Relaxed structures from a DFT study of Ir on C's site in C (Fd-3m)

They can include metastable forms and reference structures, such as a clean host or a free molecule. Learned potentials proposed many of the starting structures, and made any amorphous part.

A periodic cell (C255Ir, charge +1), relaxed in r2SCAN:
256
Lattice="-7.1195 7.1195 7.1195 7.1195 -7.1195 7.1195 7.1195 7.1195 -7.1195" pbc="T T T"
C 6.225 6.227 -6.224
C 7.113 5.343 -5.339
C 5.337 7.119 -5.335
C 6.226 4.45 -4.449
C 4.449 6.229 -4.447
C 3.562 3.56 -3.558
C 7.115 3.56 -3.56
C 5.338 5.339 -3.559
C 3.563 7.124 -3.558
C 2.677 2.673 -2.666
C 4.451 4.45 -2.67
C 8.003 4.452 -2.673
C 2.679 6.239 -2.669
C 6.228 6.229 -2.672
C 4.45 8.011 -2.671
C 3.562 1.781 -1.779
C 7.115 1.779 -1.779
C 1.797 3.569 -1.77
C 5.34 3.555 -1.784
C 8.893 3.56 -1.779
C 3.564 5.343 -1.78
C 7.118 5.336 -1.785
C 1.782 7.125 -1.78
C 5.34 7.119 -1.783
C 3.558 8.9 -1.783
C 10.63 1.765 -1.731
C 2.674 0.893 -0.888
C 6.226 0.89 -0.889
C 9.75 0.881 -0.852
C 0.927 2.678 -0.852
C 4.451 2.669 -0.889
C 8.003 2.666 -0.887
C 6.229 4.44 -0.9
C 2.679 4.455 -0.884
C 0.895 6.24 -0.884
C 4.452 6.227 -0.895
C 2.667 8.013 -0.895
C -0.001 0 0.006
C 3.559 0.005 -0.003
C 7.113 0 0.004
C 10.669 -0.01 0.019
C 1.797 1.783 0.018
C 5.339 1.78 0
C 8.88 1.777 0.018
C 0.008 3.569 0.019
C 3.564 3.559 0.004
C 7.118 3.554 -0.003
C 1.783 5.344 0.005
C 5.342 5.322 -0.017
C -0.002 7.125 0.004
C 3.558 7.119 -0.005
C 1.761 8.902 -0.017
C 2.663 -0.88 0.885
C 6.225 -0.885 0.888
C 9.782 -0.896 0.901
C 0.891 0.893 0.896
C 4.449 0.892 0.89
C 7.998 0.889 0.9
C 11.565 0.887 0.899
C -0.888 2.673 0.899
C 2.679 2.67 0.9
C 6.228 2.667 0.89
C 9.786 2.666 0.896
C 4.452 4.444 0.888
C 8.014 4.439 0.885
C 0.895 4.455 0.901
C -0.89 6.239 0.9
C 2.671 6.232 0.893
C 6.237 6.192 0.853
C 0.884 8.013 0.888
C 4.45 8.011 0.873
C 2.631 9.797 0.853
C 0.878 11.575 0.885
C 5.353 7.071 1.732
C 3.51 8.914 1.732
C 3.549 -1.761 1.771
C 7.119 -1.774 1.78
C 10.679 -1.783 1.786
C 1.776 0.005 1.781
C 5.337 0.004 1.78
C 8.895 0 1.786
C 0 1.781 1.784
C 3.563 1.781 1.785
C 7.114 1.779 1.785
C 10.677 1.779 1.784
C -1.78 3.56 1.784
C 1.782 3.559 1.786
C 5.34 3.556 1.78
C 8.901 3.554 1.781
C -0.002 5.343 1.786
C 3.558 5.334 1.78
C 7.128 5.321 1.771
C -1.78 7.124 1.785
C 1.773 7.119 1.78
C -0.005 8.9 1.78
C -1.782 10.675 1.785
C 1.76 10.689 1.771
C 6.227 -2.652 2.672
C 9.793 -2.668 2.674
C 2.631 -2.632 2.662
C 0.879 -0.88 2.67
C 4.446 -0.882 2.667
C 8.01 -0.885 2.674
C -0.893 0.892 2.672
C 2.669 0.892 2.671
C 6.227 0.891 2.672
C 9.788 0.89 2.673
C -2.669 2.668 2.672
C 0.889 2.669 2.673
C 4.45 2.668 2.672
C 8.008 2.667 2.671
C -0.891 4.45 2.673
C 2.667 4.444 2.674
C 6.231 4.441 2.667
C -2.668 6.229 2.671
C 0.884 6.227 2.674
C 4.45 6.212 2.672
C -0.893 8.011 2.672
C 2.651 8.011 2.672
C -2.669 9.787 2.672
C 0.881 9.792 2.667
C 3.51 -3.511 3.545
C 7.167 -3.512 3.575
C 1.761 -1.762 3.557
C 5.338 -1.769 3.56
C 8.916 -1.762 3.563
C -0.005 0.004 3.559
C 3.558 0.004 3.559
C 7.119 0.004 3.561
C -1.781 1.78 3.56
C 1.779 1.78 3.56
C 5.338 1.78 3.56
C 8.898 1.78 3.56
C -3.557 3.555 3.559
C -0.005 3.555 3.561
C 3.558 3.556 3.561
C 7.119 3.556 3.559
C -1.781 5.339 3.56
C 1.761 5.322 3.563
C 5.339 5.328 3.56
C -3.557 7.119 3.559
C -0.005 7.119 3.561
C 3.51 7.071 3.575
C -1.781 8.899 3.56
C 1.768 8.899 3.56
Ir 5.338 8.899 3.56
C 4.45 -2.652 4.448
C 2.667 -0.885 4.447
C 0.889 0.89 4.448
C 4.45 0.891 4.448
C 8.008 0.892 4.45
C -0.893 2.668 4.448
C 2.669 2.667 4.45
C 6.227 2.668 4.448
C 9.788 2.669 4.448
C -2.67 4.45 4.448
C 8.01 4.444 4.447
C -4.445 6.227 4.447
C -0.894 6.229 4.45
C 6.227 6.212 4.448
C -2.669 8.011 4.448
C -0.893 9.787 4.448
C 2.651 9.788 4.448
C 8.046 -2.632 4.458
C 6.231 -0.882 4.453
C 0.879 4.44 4.451
C 4.446 4.441 4.453
C 2.631 6.192 4.458
C 0.881 8.006 4.453
C 6.394 -4.285 4.615
C 4.283 7.844 4.616
C 3.558 -1.774 5.34
C 7.128 -1.761 5.349
C 1.782 0 5.335
C 5.34 0.004 5.341
C 0 1.779 5.336
C 3.563 1.779 5.336
C 7.114 1.781 5.336
C -1.782 3.56 5.336
C 1.776 3.554 5.339
C 5.337 3.556 5.341
C 8.895 3.559 5.335
C -3.56 5.343 5.335
C -0.006 5.336 5.339
C 3.549 5.321 5.35
C 7.119 5.334 5.34
C -5.335 7.119 5.34
C -1.782 7.124 5.336
C 1.76 7.11 5.349
C 7.167 -5.325 5.388
C 5.353 -3.512 5.388
C 5.324 7.071 5.389
C 6.227 -6.228 6.247
C 4.45 -4.451 6.247
C 2.671 -2.672 6.228
C 0.895 -0.896 6.219
C 4.452 -0.885 6.232
C -0.888 0.887 6.222
C 2.679 0.889 6.22
C 6.228 0.892 6.23
C -2.674 2.673 6.222
C 0.891 2.666 6.225
C 4.449 2.667 6.23
C 7.998 2.67 6.22
C 2.663 4.439 6.236
C 6.225 4.444 6.232
C -4.456 4.455 6.219
C -0.894 4.452 6.225
C -2.672 6.239 6.22
C 0.878 6.224 6.236
C 6.237 -2.632 6.268
C 4.44 6.192 6.268
C 5.338 -5.34 7.131
C 3.558 -3.56 7.126
C 1.783 -1.784 7.116
C 5.342 -1.762 7.138
C 0.008 -0.01 7.101
C 3.564 0 7.117
C -1.781 1.78 7.109
C 1.797 1.777 7.102
C 5.339 1.78 7.12
C -3.57 3.569 7.101
C -0.001 3.56 7.114
C 3.559 3.554 7.123
C 7.113 3.559 7.117
C -5.345 5.344 7.116
C 1.775 5.335 7.124
C 5.335 5.322 7.138
C -1.784 5.357 7.102
C 4.452 -2.668 8.015
C 2.679 -0.896 8.004
C 0.927 0.882 7.972
C 4.451 0.89 8.01
C -0.893 2.668 7.992
C 2.674 2.666 8.008
C 6.226 2.669 8.01
C 0.887 4.447 8.012
C 4.448 4.439 8.02
C -2.679 4.487 7.972
C 3.564 -1.783 8.9
C 1.797 -0.01 8.89
C 0.047 1.765 8.851
C 3.562 1.779 8.899
C -1.796 3.608 8.851
C 1.784 3.56 8.899
C -0.726 0.725 9.624
C -2.836 2.835 9.624
C 2.679 -2.68 9.789
C 0.927 -0.928 9.781
C 2.677 0.887 9.787
C 0.906 2.668 9.791
C 1.797 -1.798 10.677
C 0.047 -0.049 10.665
C 1.79 1.78 10.68
C 0.906 0.891 11.568
C 0.887 -0.888 13.347

A periodic cell (C255Ir, net moment 1 μB), relaxed in r2SCAN:
256
Lattice="-7.1195 7.1195 7.1195 7.1195 -7.1195 7.1195 7.1195 7.1195 -7.1195" pbc="T T T"
C 6.225 6.227 -6.223
C 7.111 5.344 -5.338
C 5.337 7.119 -5.335
C 6.225 4.45 -4.448
C 4.449 6.229 -4.446
C 3.562 3.56 -3.557
C 7.114 3.561 -3.56
C 5.338 5.34 -3.558
C 3.562 7.123 -3.558
C 2.676 2.672 -2.666
C 4.451 4.449 -2.669
C 8.002 4.454 -2.672
C 2.677 6.238 -2.669
C 6.227 6.231 -2.67
C 4.45 8.011 -2.671
C 3.563 1.781 -1.779
C 7.116 1.779 -1.779
C 1.796 3.566 -1.769
C 5.34 3.556 -1.783
C 8.894 3.559 -1.78
C 3.564 5.342 -1.779
C 7.117 5.337 -1.783
C 1.781 7.123 -1.781
C 5.339 7.119 -1.781
C 3.558 8.9 -1.783
C 10.642 1.759 -1.734
C 2.675 0.894 -0.887
C 6.227 0.892 -0.89
C 9.757 0.883 -0.856
C 0.928 2.672 -0.85
C 4.451 2.67 -0.889
C 8.004 2.667 -0.887
C 6.228 4.441 -0.898
C 2.678 4.454 -0.884
C 0.893 6.237 -0.885
C 4.451 6.227 -0.893
C 2.665 8.012 -0.896
C -0.001 0 0.007
C 3.559 0.008 -0.004
C 7.115 0.001 0.003
C 10.671 -0.011 0.018
C 1.799 1.784 0.02
C 5.339 1.78 0
C 8.883 1.776 0.017
C 0.009 3.566 0.018
C 3.565 3.559 0.005
C 7.118 3.555 -0.002
C 1.783 5.343 0.005
C 5.342 5.323 -0.014
C -0.003 7.123 0.003
C 3.559 7.12 -0.004
C 1.751 8.903 -0.027
C 2.617 9.794 0.839
C 2.662 -0.877 0.884
C 6.226 -0.883 0.886
C 9.784 -0.895 0.9
C 0.891 0.894 0.897
C 4.45 0.893 0.89
C 8 0.89 0.899
C 11.566 0.886 0.898
C -0.888 2.672 0.898
C 2.68 2.67 0.902
C 6.228 2.668 0.891
C 9.787 2.666 0.895
C 4.452 4.445 0.889
C 8.014 4.44 0.886
C 0.894 4.454 0.9
C -0.891 6.238 0.899
C 2.671 6.232 0.893
C 6.235 6.196 0.859
C 0.882 8.012 0.886
C 4.448 8.013 0.877
C 0.876 11.575 0.884
C 5.36 7.074 1.744
C 3.495 8.921 1.717
C 3.547 -1.755 1.768
C 7.118 -1.776 1.781
C 10.678 -1.784 1.786
C 1.774 0.008 1.781
C 5.338 0.004 1.779
C 8.896 0 1.785
C -0.001 1.781 1.784
C 3.564 1.782 1.786
C 7.115 1.778 1.784
C 10.678 1.778 1.784
C -1.779 3.56 1.784
C 1.783 3.559 1.786
C 5.34 3.556 1.781
C 8.902 3.554 1.781
C -0.001 5.342 1.785
C 3.56 5.335 1.782
C 7.129 5.322 1.774
C -1.78 7.123 1.784
C 1.774 7.12 1.781
C -0.005 8.9 1.779
C -1.783 10.674 1.786
C 1.754 10.691 1.768
C 6.225 -2.656 2.67
C 9.793 -2.669 2.674
C 2.617 -2.618 2.666
C 0.873 -0.874 2.671
C 4.445 -0.881 2.667
C 8.01 -0.886 2.673
C -0.894 0.893 2.673
C 2.669 0.893 2.671
C 6.227 0.891 2.671
C 9.788 0.89 2.672
C -2.669 2.668 2.672
C 0.889 2.67 2.673
C 4.451 2.668 2.672
C 8.009 2.667 2.67
C -0.891 4.449 2.672
C 2.668 4.445 2.674
C 6.232 4.442 2.669
C -2.668 6.229 2.67
C 0.885 6.227 2.673
C 4.452 6.214 2.674
C -0.892 8.011 2.671
C 2.655 8.013 2.67
C -2.669 9.787 2.672
C 0.88 9.793 2.667
C 3.495 -3.496 3.539
C 7.164 -3.523 3.581
C 1.751 -1.752 3.556
C 5.338 -1.772 3.559
C 8.914 -1.765 3.564
C -0.009 0.008 3.56
C 3.558 0.004 3.559
C 7.118 0.002 3.561
C -1.782 1.78 3.56
C 1.779 1.78 3.561
C 5.338 1.78 3.56
C 8.898 1.779 3.56
C -3.556 3.554 3.558
C -0.005 3.556 3.562
C 3.559 3.556 3.562
C 7.119 3.556 3.559
C -1.78 5.34 3.56
C 1.764 5.323 3.564
C 5.341 5.33 3.563
C -3.557 7.119 3.559
C -0.003 7.119 3.561
C 3.522 7.074 3.581
C -1.781 8.9 3.56
C 1.771 8.9 3.559
C 4.448 -2.656 4.447
C 2.665 -0.883 4.447
C 0.888 0.892 4.449
C 4.45 0.891 4.449
C 8.007 0.891 4.449
C -0.893 2.669 4.449
C 6.225 2.667 4.447
C 9.788 2.669 4.447
C -2.67 4.45 4.447
C 8.011 4.443 4.447
C -4.445 6.227 4.447
C -0.892 6.231 4.449
C -2.669 8.013 4.447
C -0.892 9.788 4.449
C 2.655 9.79 4.447
C 8.042 -2.639 4.457
C 6.23 -0.885 4.452
C 2.669 2.668 4.45
C 0.881 4.441 4.45
C 4.447 4.442 4.454
C 2.637 6.196 4.457
C 6.231 6.213 4.452
C 0.884 8.007 4.452
C 6.388 -4.328 4.609
C 4.327 7.85 4.61
C 3.559 -1.776 5.34
C 7.127 -1.766 5.348
C 1.781 0.001 5.337
C 5.339 0.002 5.34
C -0.001 1.779 5.338
C 3.562 1.778 5.337
C 7.111 1.781 5.333
C -1.782 3.561 5.336
C 1.776 3.555 5.34
C 5.337 3.556 5.341
C 8.894 3.559 5.332
C -3.56 5.344 5.332
C -0.005 5.337 5.339
C 7.119 5.333 5.34
C -5.334 7.119 5.34
C -1.782 7.127 5.332
C 1.765 7.111 5.348
C 7.167 -5.328 5.389
C 5.36 -3.523 5.386
C 3.552 5.322 5.351
C 5.327 7.071 5.389
C 6.231 -6.232 6.246
C 4.452 -4.453 6.246
C 2.671 -2.673 6.228
C 0.893 -0.895 6.222
C 4.451 -0.886 6.232
C -0.889 0.888 6.225
C 2.677 0.89 6.222
C 6.227 0.891 6.229
C -2.675 2.673 6.221
C 0.891 2.667 6.226
C 4.449 2.667 6.23
C 7.993 2.669 6.215
C 2.664 4.44 6.236
C 6.225 4.443 6.233
C -4.457 4.456 6.217
C -0.894 4.454 6.223
C -2.67 6.245 6.215
C 0.881 6.225 6.235
C 6.235 -2.639 6.264
C 4.447 6.19 6.269
C 5.341 -5.342 7.13
C 3.56 -3.561 7.124
C 1.783 -1.784 7.117
C 5.342 -1.765 7.136
C 0.007 -0.008 7.106
C 3.564 0 7.118
C -1.782 1.781 7.112
C 1.795 1.776 7.105
C 5.338 1.779 7.12
C -3.573 3.572 7.095
C -0.001 3.559 7.116
C 3.559 3.554 7.124
C 7.111 3.559 7.115
C -5.346 5.344 7.115
C 1.775 5.335 7.124
C 5.335 5.32 7.14
C -1.785 5.367 7.092
C 4.452 -2.669 8.014
C 2.678 -0.895 8.006
C 0.922 0.883 7.979
C 4.451 0.89 8.01
C -0.894 2.67 7.997
C 2.673 2.666 8.009
C 6.225 2.669 8.01
C 0.887 4.447 8.013
C 4.448 4.438 8.021
C -2.676 4.501 7.958
C -1.803 3.623 8.837
C 3.565 -1.784 8.9
C 1.796 -0.011 8.893
C 0.045 1.759 8.864
C 3.562 1.778 8.9
C 1.783 3.558 8.902
C -2.911 2.91 9.549
C -0.732 0.731 9.668
C 2.68 -2.681 9.79
C 0.928 -0.929 9.788
C 2.676 0.886 9.788
C 0.905 2.666 9.794
Ir -1.849 1.848 10.611
C 1.799 -1.8 10.676
C 0.048 -0.049 10.668
C 1.789 1.778 10.682
C 0.905 0.888 11.572
C 0.887 -0.888 13.348

A periodic cell (C255Ir, charge -1), relaxed in r2SCAN:
256
Lattice="-7.1195 7.1195 7.1195 7.1195 -7.1195 7.1195 7.1195 7.1195 -7.1195" pbc="T T T"
C 6.235 6.222 -6.219
C 7.122 5.336 -5.334
C 5.339 7.118 -5.338
C 6.226 4.448 -4.448
C 4.448 6.23 -4.449
C 3.56 3.559 -3.559
C 7.11 3.566 -3.558
C 5.335 5.342 -3.56
C 3.559 7.121 -3.559
C 5.337 8.899 -3.559
C 6.225 2.671 -2.669
C 9.716 2.742 -2.653
C 4.447 4.45 -2.671
C 7.971 4.487 -2.667
C 2.672 6.232 -2.671
C 6.218 6.24 -2.669
C 4.447 8.011 -2.67
C 2.674 9.784 -2.667
C 7.11 1.783 -1.776
C 1.783 3.56 -1.783
C 5.335 3.56 -1.781
C 8.84 3.618 -1.782
C 3.558 5.339 -1.782
C 7.098 5.36 -1.782
C 1.78 7.119 -1.781
C 5.334 7.124 -1.782
C 3.561 8.897 -1.781
C 1.791 10.667 -1.78
C 10.37 2.088 -1.471
C 6.225 0.89 -0.888
C 0.892 2.667 -0.892
C 4.447 2.664 -0.895
C 7.982 2.681 -0.878
C 2.669 4.445 -0.896
C 6.22 4.455 -0.891
C 4.447 6.229 -0.894
C 2.669 8.007 -0.892
C 0.893 9.783 -0.89
C 9.716 0.907 -0.817
C 0.029 -0.005 0.025
C 3.56 0 0
C 7.11 0.001 0.007
C 10.675 0 0.01
C 1.783 1.776 0.001
C 5.335 1.778 0.001
C 3.559 3.548 -0.011
C 7.105 3.565 0.005
C 1.776 5.335 -0.008
C 5.335 5.336 -0.006
C 3.558 7.116 -0.006
C 1.779 8.896 -0.003
C 0.004 10.67 0.003
C 8.84 1.777 0.059
C 2.673 -0.89 0.891
C 6.226 -0.888 0.889
C 9.789 -0.891 0.895
C 0.903 0.886 0.903
C 4.447 0.888 0.89
C 7.971 0.892 0.927
C 11.567 0.891 0.894
C -0.89 2.669 0.895
C 2.669 2.664 0.886
C 6.22 2.668 0.896
C 9.777 2.681 0.917
C 0.887 4.445 0.886
C 4.444 4.429 0.87
C 8.005 4.453 0.894
C 2.664 6.219 0.875
C 6.23 6.228 0.883
C 0.877 8.006 0.876
C 4.452 8.006 0.881
C -0.891 9.785 0.891
C 2.672 9.786 0.887
C 0.893 11.565 0.892
C 3.561 5.302 1.743
C 3.56 -1.776 1.777
C 7.122 -1.775 1.777
C 10.679 -1.783 1.784
C 1.786 0.001 1.786
C 5.335 0 1.783
C 8.892 0.001 1.789
C 0.002 1.779 1.784
C 3.559 1.777 1.78
C 7.098 1.777 1.8
C 10.675 1.783 1.789
C -1.782 3.566 1.789
C 1.776 3.551 1.775
C 5.335 3.553 1.777
C 8.893 3.565 1.794
C -0.006 5.336 1.777
C 7.118 5.339 1.78
C -1.781 7.122 1.783
C 1.754 7.115 1.75
C 5.344 7.114 1.764
C -0.005 8.898 1.777
C 3.564 8.894 1.766
C -1.782 10.672 1.786
C 1.781 10.677 1.781
C 4.441 6.182 2.623
C 2.644 7.984 2.628
C 2.67 -2.665 2.669
C 6.235 -2.66 2.663
C 9.793 -2.669 2.67
C 0.891 -0.887 2.672
C 4.448 -0.89 2.67
C 8.01 -0.888 2.673
C -0.891 0.89 2.671
C 2.672 0.888 2.673
C 6.218 0.89 2.681
C 9.787 0.89 2.674
C -2.671 2.671 2.674
C 0.888 2.665 2.67
C 4.447 2.666 2.67
C 8.003 2.668 2.679
C -0.893 4.448 2.673
C 2.664 4.434 2.66
C 6.23 4.442 2.669
C -2.671 6.24 2.681
C 0.879 6.222 2.663
C -0.891 8.01 2.671
C -2.67 9.786 2.673
C 0.884 9.788 2.669
C 3.477 6.975 3.415
C 3.555 -3.55 3.561
C 7.148 -3.535 3.555
C 1.772 -1.772 3.562
C 5.339 -1.779 3.559
C 8.906 -1.774 3.561
C -0.003 0.003 3.56
C 3.559 0.001 3.561
C 7.116 0 3.563
C 1.78 1.778 3.56
C 5.334 1.777 3.565
C 8.898 1.778 3.563
C -3.559 3.56 3.563
C -0.007 3.552 3.561
C 3.558 3.553 3.557
C 7.121 3.553 3.564
C -1.781 5.342 3.563
C 1.754 5.31 3.555
C 5.344 5.323 3.555
C -3.558 7.124 3.565
C -0.003 7.118 3.559
C -1.782 8.899 3.561
C 1.769 8.903 3.561
C 6.271 -4.425 4.425
C 8.023 -2.658 4.446
C 0.889 0.891 4.449
C -0.894 2.666 4.449
C 2.669 2.667 4.448
C 0.877 4.435 4.446
C 4.452 4.44 4.446
C 2.644 6.187 4.425
C -4.448 9.788 4.448
C 4.447 -2.667 4.452
C 2.668 -0.886 4.45
C 6.228 -0.89 4.45
C 4.447 0.889 4.451
C 8.008 0.888 4.451
C 6.229 2.666 4.452
C -2.669 4.45 4.451
C 8.028 4.429 4.455
C -4.447 6.229 4.452
C -0.891 6.23 4.45
C 6.276 6.182 4.457
C -2.67 8.011 4.451
C 0.886 8.011 4.452
Ir 4.31 8.148 4.589
C 5.338 -3.55 5.344
C 3.555 -1.771 5.343
C 7.121 -1.776 5.339
C 1.779 0.003 5.338
C 5.337 0.001 5.34
C -0.001 1.78 5.337
C 3.561 1.778 5.338
C 7.119 1.777 5.34
C -1.781 3.559 5.339
C 1.779 3.556 5.337
C 5.342 3.553 5.341
C -3.558 5.339 5.34
C -0.005 5.337 5.339
C 3.564 5.325 5.334
C 7.156 5.302 5.338
C -5.334 7.116 5.341
C -1.782 7.121 5.34
C 1.769 7.12 5.344
C -3.559 8.897 5.338
C 5.483 6.975 5.421
C 6.229 -2.665 6.229
C 2.657 -2.644 6.241
C 0.884 -0.881 6.229
C 4.448 -0.886 6.231
C 8.007 -0.89 6.225
C -0.891 0.892 6.226
C 2.674 0.892 6.225
C 6.226 0.888 6.226
C -2.669 2.669 6.227
C 0.893 2.669 6.224
C 4.45 2.667 6.229
C -4.445 4.445 6.23
C 2.672 4.446 6.227
C 6.239 4.434 6.234
C -0.891 4.451 6.225
C -6.215 6.219 6.234
C -2.67 6.232 6.226
C 0.884 6.229 6.229
C -4.448 8.007 6.229
C 6.271 -6.255 6.254
C 4.432 -4.378 6.302
C 4.474 6.187 6.254
C 5.338 -5.336 7.129
C 7.117 -3.562 7.117
C 1.774 -1.766 7.125
C 5.337 -1.772 7.126
C 0.002 0.003 7.113
C 3.56 0.003 7.12
C 7.112 0.001 7.112
C -1.777 1.78 7.113
C 1.791 1.779 7.108
C 5.339 1.778 7.119
C -3.558 3.56 7.116
C 0.004 3.562 7.111
C 3.562 3.556 7.12
C -5.332 5.335 7.122
C -1.782 5.345 7.112
C 1.781 5.341 7.117
C 5.343 5.31 7.145
C 3.561 -3.501 7.178
C 4.446 -2.633 8.047
C 2.67 -0.881 8.015
C 6.227 -0.887 8.008
C 0.909 0.894 7.99
C 4.45 0.891 8.01
C -0.881 2.674 7.994
C 2.675 2.669 8.005
C 4.452 4.435 8.022
C -2.667 4.462 7.995
C 0.893 4.451 8.006
C 3.562 -1.76 8.92
C 1.786 0.003 8.897
C 0.036 1.778 8.862
C 3.562 1.78 8.899
C -1.776 3.584 8.87
C 1.787 3.562 8.895
C -0.843 0.897 9.742
C -2.645 2.694 9.747
C 2.67 -2.665 9.799
C 0.897 -0.891 9.789
C 2.673 0.892 9.789
C 0.905 2.674 9.779
C -1.636 1.861 10.535
C 1.786 -1.783 10.683
C 0.015 -0.005 10.674
C 1.786 1.78 10.676
C 0.898 0.886 11.566
C 0.013 1.774 12.454
